Relaxed point defects in K12BaY13SbS25 (P1)

Each is one defect in a periodic cell, named by the atoms that it adds and removes. Nearby atoms may have rearranged, and its site needn't be the most stable one. Unless it was free, the lattice is the bulk crystal's, which may come from another functional.

One S vacancy (Ba2K24S49Sb2Y26), relaxed in r2SCAN:
103
Lattice="9.6016 -1.3875 -10.9906 9.5997 8.3181 -21.9874 -6.3778 13.8717 21.9819" pbc="T T T"
S 15.243 8.698 -25.372
K 12.592 7.069 -24.486
S 14.505 6.528 -22.033
K 9.608 8.284 -21.925
Y 13.736 8.868 -20.719
S 11.522 7.699 -19.467
Sb 13.153 11.388 -19.266
K 8.844 6.21 -18.595
Y 10.741 10.052 -18.194
K 12.647 14.19 -17.757
K 11.023 3.109 -17.744
Y 13.014 6.781 -17.338
S 8.538 8.914 -16.911
S 10.002 12.435 -16.824
S 10.79 5.659 -16.086
S 12.239 9.098 -15.964
Y 7.805 11.259 -15.644
Y 10.028 7.943 -14.788
Ba 11.985 11.843 -14.459
S 7.833 6.803 -13.566
S 9.341 10.318 -13.488
S 10.022 3.46 -12.797
S 11.627 14.554 -12.817
Y 7.081 9.117 -12.242
K 7.356 1.932 -11.81
K 8.965 13.03 -11.816
Y 9.295 5.826 -11.424
Y 10.91 16.901 -11.428
S 6.342 11.432 -10.995
S 7.129 4.663 -10.197
S 8.758 15.764 -10.187
S 8.551 8.153 -10.115
S 10.184 19.228 -10.11
K 4.57 3.167 -9.39
K 6.186 14.265 -9.391
S 9.278 1.35 -9.336
S 10.882 12.443 -9.338
Y 6.352 6.986 -8.88
Y 7.974 18.084 -8.878
K 8.211 10.9 -8.453
Y 10.187 14.764 -8.053
Y 8.576 3.686 -8.042
S 4.161 5.845 -7.638
S 5.615 9.27 -7.573
S 5.783 16.943 -7.642
S 6.393 2.531 -6.792
S 8.017 13.629 -6.796
S 7.81 6.007 -6.73
S 9.438 17.099 -6.739
K 3.847 0.87 -5.84
K 5.474 11.95 -5.827
Y 5.608 4.847 -5.518
Y 7.227 15.941 -5.522
K 7.523 8.731 -5.065
K 9.129 19.829 -5.071
S 3.382 3.687 -4.262
S 5.002 14.779 -4.267
S 4.862 7.175 -4.199
S 6.474 18.269 -4.205
S 7.265 11.468 -3.378
S 7.054 3.887 -3.345
S 8.668 14.98 -3.345
Y 2.666 6.053 -2.959
Y 4.276 17.143 -2.965
K 4.607 9.847 -2.5
Y 4.884 2.727 -2.093
Y 6.496 13.821 -2.097
K 6.793 6.609 -1.697
K 8.396 17.701 -1.703
S 1.899 8.356 -1.645
S 3.515 19.442 -1.636
S 2.627 1.542 -0.957
S 4.231 12.64 -0.964
S 4.112 5.069 -0.863
S 5.713 16.159 -0.866
S 6.526 9.316 -0.044
K 1.611 11.064 0.057
Y 1.901 3.914 0.418
Y 3.482 14.994 0.379
K 3.84 7.74 0.865
K 5.428 18.807 0.874
Y 5.751 11.66 1.27
S 1.12 6.266 1.692
S 3.539 10.488 2.517
Sb 5.131 14.207 2.7
K 0.853 8.987 3.379
Y 2.747 12.832 3.79
Y 5.026 9.559 4.646
S 0.55 11.692 5.077
S 2.019 15.218 5.164
S 2.804 8.434 5.895
S 4.251 11.877 6.021
Y -0.179 14.035 6.344
K 0.079 6.896 6.744
K 1.689 17.993 6.746
Y 2.042 10.713 7.2
Ba 3.993 14.618 7.535
S -0.143 9.568 8.431
S 1.358 13.091 8.501
Y -0.895 11.891 9.748
S -1.642 14.209 10.993
K 0.232 13.678 13.53
S -2.374 12.06 14.41
